Relaxed surfaces of Hf2Nb2C3 (R-3m)

Miller indices refer to the conventional cell with roughly a = 3.2 Å, c = 30.5 Å. A slab's termination, or an adsorbate's site, needn't be the most stable one. Unless it was free, the lattice is the bulk crystal's, which may come from another functional.

A (10-17) slab with C added as an adsorbate (C25Hf16Nb16), relaxed in RPBE with the first 28 atoms held:
57
Lattice="6.4885 0 0 -1.6221 12.2529 0 0 0 22.6614" pbc="T T F"
C 1.621 3.22 6.415
C 4.865 3.22 6.415
C -0.002 12.11 6.381
C 3.243 12.11 6.381
Hf -0.001 1.617 6.507
Hf 3.243 1.617 6.507
Nb 1.621 10.747 6.476
Nb 4.865 10.747 6.476
Hf 0 4.827 6.629
Hf 3.244 4.827 6.629
C 1.622 6.606 6.593
C 4.866 6.606 6.593
Nb 0 8.004 6.895
Nb 3.244 8.004 6.895
Nb -0.002 12.179 8.685
Nb 3.242 12.179 8.685
C -0.001 1.419 8.758
C 3.243 1.419 8.758
Hf 1.621 3.103 8.823
Hf 4.865 3.103 8.823
C 0 4.731 8.859
C 3.244 4.731 8.859
Hf 1.622 6.352 9.001
Hf 4.867 6.352 9.001
C 0 8.06 9.03
C 3.245 8.06 9.03
Nb 1.624 9.574 9.172
Nb 4.868 9.574 9.172
Nb 0.002 1.409 11.004
Nb 3.238 1.409 11.005
C 1.621 2.904 11.13
C 4.866 2.93 11.144
Hf 0.003 4.625 11.159
Hf 3.241 4.625 11.157
C 1.622 6.245 11.302
C 4.867 6.252 11.294
Hf 0 7.876 11.329
Hf 3.245 7.879 11.335
C 1.633 9.574 11.401
C 4.857 9.573 11.401
Nb 0.001 11.064 11.475
Nb 3.246 11.07 11.522
Nb 1.62 2.986 13.339
Nb 4.865 3.014 13.26
C -0.025 4.404 13.548
Hf 1.621 6.169 13.524
Hf 4.867 6.162 13.524
C 3.267 4.404 13.551
C 0 7.748 13.741
C 3.245 7.745 13.724
Hf 1.631 9.361 13.653
Hf 4.859 9.36 13.653
C 0.001 11.001 13.674
Nb 0.087 0.232 13.811
Nb 3.158 0.23 13.812
C 3.244 11.057 13.841
C 1.624 1.374 14.607

A (10-17) slab with C added as an adsorbate (C25Hf16Nb16), relaxed in RPBE with the first 28 atoms held:
57
Lattice="6.4885 0 0 -1.6221 12.2529 0 0 0 22.6614" pbc="T T F"
C 1.621 3.22 6.415
C 4.865 3.22 6.415
C -0.002 12.11 6.381
C 3.243 12.11 6.381
Hf -0.001 1.617 6.507
Hf 3.243 1.617 6.507
Nb 1.621 10.747 6.476
Nb 4.865 10.747 6.476
Hf 0 4.827 6.629
Hf 3.244 4.827 6.629
C 1.622 6.606 6.593
C 4.866 6.606 6.593
Nb 0 8.004 6.895
Nb 3.244 8.004 6.895
Nb -0.002 12.179 8.685
Nb 3.242 12.179 8.685
C -0.001 1.419 8.758
C 3.243 1.419 8.758
Hf 1.621 3.103 8.823
Hf 4.865 3.103 8.823
C 0 4.731 8.859
C 3.244 4.731 8.859
Hf 1.622 6.352 9.001
Hf 4.867 6.352 9.001
C 0 8.06 9.03
C 3.245 8.06 9.03
Nb 1.624 9.574 9.172
Nb 4.868 9.574 9.172
Nb -0.003 1.426 10.97
Nb 3.241 1.424 11.021
Hf -0.001 4.639 11.147
C 1.612 2.923 11.168
C 4.876 2.923 11.167
Hf 3.244 4.626 11.167
C 1.627 6.252 11.285
C 4.862 6.252 11.285
Hf -0.001 7.875 11.322
Hf 3.247 7.871 11.323
C 1.623 9.546 11.386
C 4.867 9.555 11.398
Nb 0.011 11.041 11.457
Nb 3.239 11.041 11.457
Nb 1.567 3.044 13.341
Nb 4.921 3.044 13.34
C 0 4.549 13.464
Hf 1.627 6.162 13.514
Hf 4.862 6.166 13.516
C 3.246 4.439 13.611
Hf 1.622 9.319 13.646
Hf 4.868 9.319 13.644
Nb 0.001 0.074 13.687
Nb 3.245 0.135 13.716
C 0 7.757 13.741
C 3.246 7.764 13.727
C 0.061 11.038 13.811
C 3.186 11.035 13.812
C 0.002 1.943 14.259
